Relaxed structures from a DFT study of these cases:
- an O vacancy with added N near the interface of amorphous Al2O3 on amorphous InGaZnO4
- an O vacancy near the interface of amorphous Al2O3 on amorphous InGaZnO4

They can include metastable forms and reference structures, such as a clean host or a free molecule. Learned potentials proposed many of the starting structures, and made any amorphous part.

A periodic cell (Al52Ga20In20NO157Zn20, charge -1), relaxed in r2SCAN:
270
Lattice="11 0 0 0 11 0 0 0 25.6374" pbc="T T T"
O 7.664 9.561 0.137
O 0.321 9.928 0.228
Ga 8.319 3.734 0.318
In 2.583 3.934 0.496
Zn 6.972 0.284 0.685
Zn 3.585 0.567 0.708
N 5.889 7.277 1.009
In 9.456 9.105 1.031
O 5.817 3.186 1.122
Ga 5.708 5.276 1.053
O 8.993 5.315 1.087
In 10.969 6.151 1.108
In 3.615 7.508 1.106
O 1.416 7.726 1.123
O 3.846 5.378 1.237
O 9.113 2.66 1.615
O 3.362 9.873 1.649
O 3.053 2.202 1.677
Zn 0.028 2.902 1.701
O 0.398 0.965 1.75
Zn 1.496 9.631 1.847
O 0.922 4.537 2.178
O 5.85 0.332 2.33
O 9.756 7.533 2.469
O 8.83 10.558 2.479
Ga 5.77 2.174 2.585
O 6.404 5.278 2.845
Zn 8.527 5.719 2.955
Ga 10.395 0.273 3.119
In 6.235 7.466 3.187
O 4.121 7.669 3.16
Ga 2.81 2.042 3.488
Zn 8.868 2.834 3.522
O 0.476 9.733 3.529
In 4.186 9.843 3.586
O 7.147 2.123 3.821
O 1.21 6.754 3.849
O 4.561 2.684 3.909
Ga 10.84 7.953 3.917
Ga 1.345 4.894 3.993
Zn 5.007 4.841 4.126
In 7.313 10.955 4.061
O 2.895 0.394 4.277
O 1.472 2.99 4.269
O 9.372 4.497 4.315
O 6.064 9.275 4.305
O 10.074 1.427 4.509
O 3.169 5.06 4.646
O 7.77 6.859 4.632
Zn 3.055 7.043 4.662
Zn 1.632 10.13 5.136
O 3.074 8.877 5.306
Ga 5.632 2.406 5.496
O 8.642 10.129 5.465
O 6.138 4.181 5.581
Zn 0.082 2.987 5.671
O 10.46 8.108 5.668
O 6.447 0.84 5.871
In 8.101 5.02 5.863
O 0.798 4.916 5.959
O 4.902 6.628 6.038
In 8.383 8.2 6.205
In 9.763 0.505 6.494
In 2.746 4.143 6.535
O 4.123 2.42 6.656
Zn 0.068 6.551 6.699
In 4.591 8.472 6.772
O 0.768 10.711 6.771
Zn 2.766 0.967 7.081
O 9.751 2.573 7.077
O 1.497 2.531 7.19
O 9.105 6.402 7.237
O 4.234 10.506 7.306
Zn 5.601 5.38 7.361
O 6.757 8.779 7.548
O 1.412 7.591 7.684
In 6.389 10.929 7.699
O 7.394 4.394 7.775
Ga 0.762 9.28 7.973
O 8.426 0.413 8.165
O 3.99 4.537 8.193
In 8.112 2.583 8.53
Ga 4.407 2.703 8.616
O 6.089 1.9 8.688
In 0.235 3.065 8.807
O 10.096 9.172 8.8
O 4.216 8.311 8.921
Zn 8.403 5.59 8.962
O 3.339 1.163 9.125
O 5.985 6.119 9.243
Ga 3.867 10.181 9.165
O 1.984 9.781 9.335
Zn 2.295 7.467 9.39
O 9.431 3.892 9.635
In 6.304 8.167 9.627
O 10.948 1.187 9.667
O 5.725 10.355 9.799
O 1.684 3.929 10.014
In 9.388 10.929 10.036
Zn 1.672 0.528 10.111
Ga 4.676 5.276 10.241
O 8.286 7.133 10.216
Ga 9.986 7.941 10.223
O 4.547 3.404 10.445
O 0.464 6.936 10.448
Zn 6.134 1.251 10.577
O 8.083 1.527 10.59
O 3.22 6.426 10.699
Ga 2.86 3.044 11.21
O 9.716 9.386 11.411
In 1.179 5.356 11.617
O 2.199 1.419 11.708
In 9.22 2.877 11.697
O 3.412 9.351 11.812
Zn 7.512 6.278 11.943
Ga 4.232 7.5 11.934
O 5.436 5.916 11.957
O 5.916 8.468 11.968
O 5.245 1.193 12.248
O 10.982 3.673 12.273
O 8.141 4.547 12.401
Zn 5.023 10.303 12.392
O 2.814 4.278 12.551
O 10.117 1.077 12.776
Ga 0.941 1.274 13.024
Ga 9.801 8.932 13.186
O 8.322 7.712 13.267
Ga 2.304 9.102 13.293
Zn 4.378 4.91 13.383
O 3.284 7.34 13.485
O 0.565 8.279 13.454
Ga 5.94 2.038 13.684
O 0.569 5.621 13.676
O 7.789 2.185 13.78
Ga 6.707 8.42 13.767
O 1.558 10.751 13.872
O 5.879 3.847 14.007
Al 0.079 3.988 14.063
Al 7.771 4.054 14.053
O 6.283 10.176 14.069
O 1.005 2.505 14.348
Al 0.666 6.991 14.682
O 9.516 9.929 14.682
In 9.325 1.065 14.785
O 9.458 3.795 14.851
O 7.49 5.565 15.05
O 3.151 9.236 15.081
O 5.751 7.594 15.222
O 4.147 5.691 15.334
Al 3.679 7.508 15.303
O 5.331 1.441 15.369
Al 1.977 10.447 15.598
O 10.248 7.247 15.676
Al 6.21 10.925 15.664
O 3.096 3.395 15.835
Al 5.844 5.673 15.816
O 2.013 6.782 15.752
Al 8.675 6.491 16.041
Al 1.434 2.516 16.087
O 0.696 4.263 16.108
Al 2.486 5.048 16.078
O 7.84 0.325 16.226
Al 9.864 8.981 16.175
O 2.276 0.988 16.306
Al 4.62 2.752 16.405
O 8.198 8.228 16.373
O 0.539 9.664 16.36
O 10.559 1.869 16.49
Al 9.845 3.574 16.671
O 5.767 4.088 16.771
O 5.563 9.747 16.793
Al 6.524 8.2 16.929
O 8.951 5.149 17.2
O 8.097 2.816 17.255
O 3.992 7.67 17.293
O 6.651 6.372 17.375
Al 7.298 4.334 17.622
O 2.786 10.176 17.729
Al 7.918 1.159 17.778
O 4.325 1.932 17.927
O 2.556 5.212 17.853
Al 4.235 9.31 17.858
Al 2.67 1.053 18.142
O 1.571 2.574 18.062
Al 1.052 9.593 18.061
Al 2.759 6.88 18.322
O 10.347 3.514 18.502
O 10.186 9.097 18.468
Al 10.91 1.786 18.631
Al 1.179 4.307 18.622
O 1.396 7.956 18.556
O 6.51 0.535 18.651
O 6.757 8.494 18.712
O 0.892 0.197 18.826
O 9.345 0.812 18.754
O 0.143 5.752 18.873
Al 7.224 6.783 19.148
Al 9.482 5.051 19.206
O 7.49 4.751 19.336
O 8.966 6.844 19.327
Al 10.721 7.44 19.254
Al 5.146 1.523 19.471
O 4.583 9.35 19.646
Al 9.511 10.292 19.635
Al 6.412 9.967 19.794
O 3.356 0.906 19.895
O 3.475 6.75 19.939
O 1.901 4.245 20.333
O 0.471 1.91 20.439
O 5.969 6.395 20.355
O 6.006 2.814 20.454
O 8.029 10.163 20.504
Al 1.017 0.195 20.709
Al 4.865 7.771 20.743
Al 6.178 4.633 20.798
O 5.591 0.361 20.873
O 9.792 4.714 20.936
O 2.122 9.751 20.854
Al 3.797 10.498 20.948
O 0.138 7.486 20.983
Al 2.966 5.483 21.052
O 10.492 10.347 21.057
Al 1.321 2.998 21.465
O 6.228 8.783 21.46
O 4.4 4.604 21.652
Al 6.62 1.662 21.824
Al 0.073 5.79 21.805
Al 1.701 8.169 21.778
O 3.656 8.186 22.038
Al 7.618 9.617 22.141
O 8.287 2.347 22.243
O 1.837 6.276 22.151
O 7.211 4.877 22.306
Al 8.896 4.206 22.393
O 1.042 0.465 22.52
O 2.722 2.45 22.474
O 0.456 3.969 22.629
O 3.902 10.92 22.762
Al 4.159 3.376 22.914
Al 10.646 10.243 22.861
O 7.004 0.105 22.993
O 9.097 9.082 22.972
O 5.635 2.417 23.113
O 9.796 5.95 23.074
Al 2.506 0.856 23.311
O 0.805 8.863 23.265
Al 6.624 5.761 23.745
Al 4.189 7.902 23.677
O 5.056 6.425 23.775
Al 9.297 7.473 23.759
Al 5.382 10.802 23.758
Al 8.741 1.729 23.865
O 10.04 0.541 24.166
O 9.344 3.543 24.194
O 7.607 7.18 24.212
Al 0.128 3.924 24.328
O 5.417 9.104 24.269
O 4.056 3.448 24.67
O 2.864 8.089 24.78
O 2.182 0.56 24.973
Al 5.727 2.633 25.004
Al 1.086 8.412 25.012
O 6.739 4.567 25.079
O 5.213 0.807 25.213
O 7.536 1.947 25.166
O 1.021 5.154 25.179
O 10.306 7.679 25.201
Al 6.614 8.236 25.289
O 0.605 2.587 25.368
Al 0.476 0.758 25.522

A periodic cell (Al52Ga20In20NO157Zn20, net moment 1 μB), relaxed in r2SCAN:
270
Lattice="11 0 0 0 11 0 0 0 25.6374" pbc="T T T"
O 7.587 9.481 0.221
O 0.283 9.918 0.246
Ga 8.312 3.746 0.305
In 2.556 3.908 0.507
N 5.645 7.105 0.579
Zn 6.949 0.254 0.679
Zn 3.566 0.518 0.678
Ga 5.644 5.239 1.124
O 8.964 5.329 1.082
In 3.55 7.465 1.086
O 1.387 7.711 1.132
In 9.418 9.081 1.063
O 5.854 3.233 1.192
In 10.947 6.134 1.165
O 3.779 5.307 1.428
O 9.07 2.662 1.616
O 3.34 9.805 1.605
O 0.397 0.966 1.745
O 3.088 2.17 1.651
Zn 10.972 2.883 1.654
Zn 1.47 9.636 1.85
O 0.895 4.464 2.195
O 5.823 0.28 2.341
O 9.643 7.529 2.541
O 8.798 10.585 2.477
Ga 5.794 2.106 2.585
O 6.39 5.557 2.901
Zn 8.437 5.794 2.944
Ga 10.37 0.293 3.101
O 4.319 7.689 3.101
Ga 2.842 2.01 3.448
Zn 8.848 2.871 3.522
O 0.4 9.717 3.502
In 4.277 9.868 3.49
O 1.063 6.714 3.71
O 7.159 2.075 3.83
O 4.593 2.674 3.901
Zn 4.974 4.69 3.996
Ga 1.337 4.868 3.976
Ga 10.735 7.966 3.98
In 7.385 10.915 4.148
O 2.909 0.348 4.172
O 9.333 4.553 4.261
Zn 2.886 7.111 4.28
In 6.037 7.319 4.333
O 1.63 2.998 4.365
O 10.101 1.462 4.496
O 6.031 9.388 4.468
O 3.197 5.183 4.591
O 7.93 6.904 5.041
Zn 1.603 10.174 5.043
O 2.962 8.824 5.137
Ga 5.706 2.415 5.518
O 6.165 4.221 5.547
O 8.771 10.062 5.503
Zn 0.117 2.945 5.665
O 10.657 8.116 5.78
O 0.834 4.898 5.899
O 6.582 0.887 5.955
In 8.273 4.99 5.977
O 5.047 6.817 6.147
In 2.779 4.043 6.397
In 9.768 0.545 6.513
O 4.129 2.324 6.596
In 8.676 8.24 6.626
Zn 0.284 6.524 6.747
O 0.825 10.742 6.733
O 9.708 2.631 7.032
In 3.866 8.287 6.954
Zn 2.728 0.921 7.103
O 1.481 2.518 7.181
O 4.133 10.389 7.324
Zn 5.64 5.381 7.384
O 9.407 6.292 7.408
O 1.737 7.672 7.618
In 6.34 10.818 7.683
O 7.421 4.433 7.808
O 7.026 8.809 7.81
Ga 0.801 9.284 7.896
O 3.983 4.506 8.045
O 8.421 0.412 8.165
In 8.071 2.554 8.521
O 6.059 1.879 8.648
Ga 4.391 2.708 8.561
O 10.1 9.032 8.609
In 0.233 3.046 8.803
Zn 8.53 5.512 9.041
O 3.311 1.164 9.121
O 4.181 8.319 9.065
Ga 3.858 10.214 9.235
O 5.917 6.106 9.271
O 1.934 9.756 9.35
O 10.93 1.106 9.52
Zn 2.238 7.595 9.588
O 9.431 3.807 9.653
In 6.295 8.141 9.663
O 5.68 10.391 9.825
O 1.684 3.892 10.009
In 9.335 10.941 10.024
Zn 1.627 0.516 10.107
Ga 9.976 7.899 10.129
O 8.306 7.067 10.231
Ga 4.679 5.278 10.332
O 4.53 3.411 10.387
O 0.474 6.917 10.377
Zn 6.088 1.276 10.557
O 8.041 1.523 10.594
O 3.189 6.399 10.765
Ga 2.872 3 11.194
O 9.751 9.365 11.298
In 1.199 5.321 11.598
O 2.17 1.391 11.691
In 9.184 2.856 11.727
O 3.392 9.36 11.806
O 5.429 5.922 12.011
Zn 7.521 6.282 11.97
Ga 4.223 7.503 11.964
O 5.901 8.476 11.958
O 5.206 1.22 12.239
O 10.957 3.671 12.262
O 8.116 4.541 12.394
Zn 5.014 10.322 12.371
O 2.833 4.227 12.538
O 10.109 1.053 12.736
Ga 0.928 1.265 13.026
Ga 9.801 8.943 13.102
O 8.31 7.749 13.217
Ga 2.297 9.125 13.304
Zn 4.352 4.89 13.425
O 0.553 8.283 13.403
O 3.261 7.364 13.499
O 0.593 5.616 13.639
Ga 5.93 2.036 13.68
O 7.785 2.184 13.753
Ga 6.699 8.44 13.764
O 1.535 10.754 13.893
O 5.873 3.84 14.018
Al 0.067 3.997 14.053
Al 7.751 4.062 14.053
O 6.262 10.195 14.055
O 0.982 2.504 14.334
Al 0.661 6.993 14.638
O 9.497 9.94 14.596
In 9.316 1.073 14.772
O 9.44 3.805 14.836
O 7.475 5.585 15.033
O 3.132 9.248 15.092
O 5.746 7.614 15.218
O 4.134 5.707 15.334
Al 3.657 7.521 15.314
O 5.324 1.453 15.37
O 10.222 7.248 15.606
Al 1.959 10.451 15.629
O 1.986 6.791 15.739
Al 6.195 10.935 15.66
O 3.081 3.411 15.822
Al 5.835 5.698 15.819
Al 8.66 6.498 16.035
Al 1.417 2.528 16.075
O 0.675 4.274 16.075
Al 2.46 5.06 16.074
Al 9.843 8.985 16.067
O 7.836 0.32 16.214
O 2.258 1.006 16.304
Al 4.607 2.77 16.401
O 8.197 8.249 16.355
O 0.487 9.676 16.361
O 10.54 1.879 16.472
Al 9.829 3.583 16.66
O 5.753 4.11 16.771
O 5.545 9.76 16.79
Al 6.523 8.224 16.926
O 8.082 2.821 17.236
O 8.94 5.157 17.189
O 3.972 7.675 17.288
O 6.653 6.397 17.366
Al 7.288 4.337 17.618
O 2.745 10.177 17.703
Al 7.909 1.163 17.766
O 2.531 5.221 17.847
Al 4.204 9.321 17.843
O 4.305 1.948 17.92
Al 2.646 1.065 18.137
O 1.55 2.59 18.056
Al 1.001 9.595 18.072
Al 2.742 6.886 18.325
O 10.329 3.525 18.494
O 10.194 9.105 18.54
O 6.494 0.552 18.642
Al 10.895 1.799 18.633
Al 1.169 4.314 18.638
O 1.384 7.961 18.559
O 6.752 8.512 18.708
O 0.879 0.213 18.828
O 9.331 0.825 18.751
O 0.133 5.757 18.896
Al 7.215 6.799 19.143
Al 9.469 5.057 19.209
O 7.477 4.755 19.331
O 8.953 6.846 19.329
Al 10.706 7.451 19.271
Al 5.127 1.536 19.462
O 4.561 9.364 19.632
Al 9.492 10.312 19.646
Al 6.393 9.984 19.783
O 3.341 0.914 19.885
O 3.468 6.751 19.938
O 1.904 4.249 20.343
O 0.46 1.927 20.442
O 5.959 6.407 20.35
O 5.982 2.83 20.454
O 8.004 10.189 20.502
Al 0.99 0.209 20.713
Al 4.851 7.784 20.73
Al 6.17 4.647 20.79
O 5.577 0.374 20.872
O 9.779 4.716 20.941
O 2.094 9.766 20.864
Al 3.774 10.507 20.939
O 0.116 7.49 21.001
Al 2.961 5.493 21.061
O 10.46 10.376 21.075
O 6.21 8.797 21.449
Al 1.314 3.006 21.474
O 4.396 4.625 21.683
Al 6.607 1.681 21.809
Al 0.067 5.787 21.805
Al 1.674 8.178 21.78
O 3.636 8.2 22.025
Al 7.601 9.631 22.128
O 8.27 2.36 22.245
O 1.828 6.285 22.156
O 7.197 4.878 22.303
Al 8.882 4.205 22.392
O 1.011 0.483 22.528
O 2.707 2.466 22.502
O 0.452 3.979 22.636
O 3.877 10.944 22.753
Al 4.15 3.383 22.93
Al 10.617 10.256 22.865
O 7.012 0.129 22.995
O 9.068 9.093 22.984
O 5.61 2.394 23.123
O 9.808 5.942 23.09
Al 2.478 0.862 23.309
O 0.761 8.866 23.272
Al 6.611 5.744 23.748
Al 9.31 7.475 23.746
Al 4.154 7.949 23.669
Al 5.368 10.877 23.73
O 5.061 6.479 23.783
Al 8.706 1.717 23.863
O 10.012 0.538 24.181
O 9.329 3.537 24.201
O 7.615 7.167 24.161
O 5.392 9.166 24.214
Al 0.111 3.938 24.33
O 4.073 3.497 24.696
O 2.816 8.084 24.764
O 2.155 0.539 24.968
Al 5.743 2.674 25.019
Al 1.044 8.408 25.014
O 6.715 4.516 25.053
Al 6.59 8.244 25.144
O 5.204 0.833 25.23
O 7.518 1.931 25.184
O 1.002 5.15 25.22
O 10.274 7.671 25.229
O 0.598 2.583 25.355
Al 0.45 0.747 25.511

A periodic cell (Al52Ga20In20NO157Zn20, net moment 1 μB), relaxed in r2SCAN:
270
Lattice="11 0 0 0 11 0 0 0 25.6374" pbc="T T T"
O 7.744 9.656 0.013
O 0.322 9.935 0.208
Ga 8.389 3.738 0.305
In 2.556 3.93 0.486
Zn 7.019 0.285 0.745
Zn 3.558 0.553 0.695
In 9.463 9.118 0.996
O 5.728 3.028 1.142
Ga 5.607 4.904 1.14
O 9.053 5.309 1.095
O 3.876 5.442 1.135
In 0.01 6.161 1.122
In 3.619 7.574 1.108
O 1.431 7.741 1.121
N 5.918 7.765 1.149
O 9.122 2.645 1.606
O 0.378 0.948 1.742
O 3.037 2.195 1.678
Zn 0.034 2.891 1.704
O 3.33 9.868 1.655
Zn 1.457 9.661 1.85
O 0.979 4.509 2.152
O 5.813 0.211 2.362
O 9.715 7.559 2.436
O 8.777 10.559 2.451
Ga 5.699 2.048 2.637
O 6.345 5.401 2.771
Zn 8.55 5.757 2.938
Ga 10.348 0.273 3.107
O 4.115 7.655 3.173
In 6.241 7.533 3.323
Ga 2.787 2.025 3.493
Zn 8.848 2.832 3.515
O 0.425 9.726 3.522
In 4.152 9.861 3.588
O 7.157 2.052 3.743
O 1.094 6.718 3.756
O 4.532 2.617 3.935
Ga 10.757 7.962 3.909
Ga 1.315 4.868 3.995
In 7.308 10.931 4.111
O 2.83 0.368 4.27
O 1.467 2.986 4.279
O 9.374 4.498 4.273
Zn 5.059 5.127 4.37
O 10.053 1.421 4.503
O 5.969 9.302 4.488
O 7.832 6.871 4.604
Zn 2.866 7.094 4.552
O 3.144 5.132 4.67
Zn 1.581 10.102 5.141
O 3.035 8.842 5.301
O 8.674 10.091 5.445
Ga 5.619 2.41 5.499
O 6.242 4.133 5.502
Zn 0.082 2.954 5.684
O 10.482 8.091 5.677
O 6.545 0.909 5.906
O 0.774 4.904 5.939
In 8.163 4.987 5.881
O 5.16 6.59 5.942
In 8.424 8.184 6.259
In 9.751 0.498 6.501
In 2.723 4.138 6.537
O 4.12 2.423 6.647
In 4.688 8.46 6.633
Zn 0.079 6.53 6.719
O 0.755 10.7 6.776
Zn 2.766 0.962 7.062
O 9.733 2.574 7.07
O 1.486 2.525 7.185
O 9.125 6.373 7.248
O 4.27 10.496 7.217
Zn 5.649 5.388 7.416
O 6.793 8.769 7.538
O 1.414 7.573 7.671
In 6.399 10.927 7.695
O 7.398 4.389 7.775
Ga 0.767 9.262 7.977
O 4.005 4.548 8.144
O 8.435 0.395 8.172
In 8.104 2.566 8.537
Ga 4.406 2.706 8.607
O 6.085 1.893 8.694
In 0.231 3.04 8.825
O 4.245 8.27 8.777
O 10.098 9.15 8.792
Zn 8.414 5.565 8.993
O 3.349 1.139 9.072
Ga 3.88 10.139 9.062
O 6.005 6.097 9.281
Zn 2.342 7.431 9.342
O 2.019 9.753 9.309
O 10.984 1.14 9.633
O 9.424 3.867 9.642
In 6.298 8.157 9.614
O 5.707 10.325 9.757
O 1.68 3.937 10
In 9.406 10.921 10.049
Zn 1.717 0.499 10.104
O 8.292 7.127 10.215
Ga 9.995 7.928 10.226
Ga 4.703 5.275 10.303
O 4.53 3.408 10.426
O 0.471 6.919 10.427
Zn 6.132 1.213 10.57
O 8.082 1.507 10.587
O 3.255 6.448 10.687
Ga 2.847 3.055 11.205
O 9.731 9.374 11.411
In 1.155 5.354 11.617
O 2.198 1.426 11.693
In 9.194 2.863 11.723
O 3.405 9.344 11.819
O 5.441 5.915 11.995
Zn 7.524 6.29 11.957
Ga 4.234 7.506 11.952
O 5.915 8.472 11.959
O 5.243 1.188 12.237
O 10.97 3.663 12.27
O 8.134 4.551 12.405
Zn 4.997 10.304 12.412
O 2.811 4.299 12.534
O 10.112 1.064 12.764
Ga 0.935 1.275 13.009
Ga 9.8 8.936 13.193
O 8.319 7.719 13.27
Ga 2.293 9.093 13.292
Zn 4.362 4.911 13.412
O 3.276 7.331 13.492
O 0.559 8.273 13.457
Ga 5.939 2.034 13.674
O 0.555 5.617 13.675
O 7.791 2.186 13.759
Ga 6.702 8.423 13.768
O 1.553 10.752 13.855
O 5.872 3.839 14.012
Al 0.069 3.985 14.063
Al 7.76 4.058 14.058
O 6.271 10.177 14.067
O 0.994 2.498 14.341
Al 0.659 6.986 14.685
O 9.514 9.93 14.691
In 9.324 1.065 14.783
O 9.448 3.791 14.855
O 7.486 5.566 15.058
O 3.146 9.239 15.079
O 5.748 7.597 15.227
O 4.143 5.693 15.343
Al 3.671 7.511 15.308
O 5.326 1.442 15.361
Al 1.969 10.454 15.579
O 10.245 7.247 15.685
Al 6.204 10.929 15.662
O 3.091 3.397 15.826
Al 5.841 5.68 15.826
O 2.007 6.781 15.756
Al 8.673 6.493 16.046
Al 1.429 2.515 16.08
O 0.69 4.262 16.101
Al 2.479 5.048 16.08
O 7.832 0.337 16.221
Al 9.864 8.981 16.188
O 2.272 0.987 16.3
Al 4.62 2.759 16.394
O 8.194 8.229 16.379
O 0.545 9.663 16.353
O 10.556 1.871 16.493
Al 9.84 3.577 16.673
O 5.763 4.092 16.775
O 5.565 9.753 16.799
Al 6.521 8.203 16.931
O 8.95 5.154 17.211
O 8.095 2.827 17.263
O 3.988 7.675 17.294
O 6.645 6.373 17.387
Al 7.29 4.343 17.633
O 2.79 10.186 17.742
Al 7.916 1.168 17.773
O 4.324 1.94 17.919
O 2.551 5.211 17.855
Al 4.234 9.314 17.857
Al 1.059 9.594 18.049
Al 2.672 1.058 18.131
O 1.571 2.573 18.059
Al 2.757 6.879 18.321
O 10.183 9.095 18.446
O 10.35 3.518 18.506
Al 10.909 1.787 18.622
Al 1.184 4.302 18.631
O 1.397 7.96 18.563
O 6.507 0.553 18.654
O 9.343 0.817 18.747
O 6.746 8.496 18.719
O 0.883 0.19 18.827
O 0.151 5.75 18.902
Al 9.481 5.054 19.203
Al 7.225 6.787 19.153
O 8.968 6.85 19.324
Al 10.721 7.444 19.252
O 7.482 4.759 19.352
Al 5.14 1.544 19.465
Al 9.521 10.295 19.615
O 4.583 9.363 19.651
Al 6.414 9.982 19.782
O 3.354 0.924 19.893
O 3.487 6.747 19.934
O 1.924 4.236 20.339
O 0.474 1.908 20.436
O 5.985 6.41 20.388
O 5.984 2.841 20.471
O 8.035 10.169 20.483
Al 1.017 0.191 20.7
Al 4.87 7.784 20.736
Al 6.182 4.657 20.83
O 5.596 0.379 20.874
O 9.767 4.726 20.939
O 2.135 9.749 20.864
Al 3.798 10.518 20.932
O 0.128 7.496 20.985
O 10.492 10.339 21.048
Al 2.97 5.489 21.058
Al 1.322 2.994 21.464
O 6.228 8.806 21.467
O 4.407 4.642 21.714
Al 6.623 1.678 21.801
Al 0.062 5.793 21.788
Al 1.701 8.163 21.772
O 3.666 8.135 22.05
O 1.823 6.272 22.146
Al 7.637 9.63 22.116
O 8.276 2.373 22.239
Al 8.891 4.215 22.403
O 7.189 4.881 22.384
O 1.036 0.464 22.514
O 2.719 2.457 22.492
O 0.439 3.96 22.619
O 3.901 10.921 22.749
Al 10.648 10.239 22.849
Al 4.159 3.372 22.928
O 7.05 0.136 22.981
O 9.096 9.068 22.963
O 5.616 2.369 23.122
O 9.801 5.94 23.082
Al 2.501 0.849 23.299
O 0.81 8.861 23.261
Al 4.204 7.927 23.689
Al 5.401 10.834 23.711
Al 8.7 1.693 23.846
Al 6.633 5.757 23.842
Al 9.327 7.469 23.759
O 5.1 6.486 23.977
O 10.032 0.544 24.154
O 9.334 3.543 24.204
O 5.447 9.14 24.211
Al 0.124 3.934 24.318
O 7.65 7.165 24.288
O 4.084 3.439 24.695
O 2.885 8.147 24.793
O 2.172 0.57 24.963
Al 5.705 2.522 25
Al 1.097 8.427 25.005
O 5.21 0.752 25.223
O 7.518 1.952 25.171
O 6.744 4.603 25.226
O 1.034 5.16 25.166
O 10.334 7.677 25.198
Al 6.676 8.344 25.203
O 0.603 2.598 25.366
Al 0.461 0.767 25.501
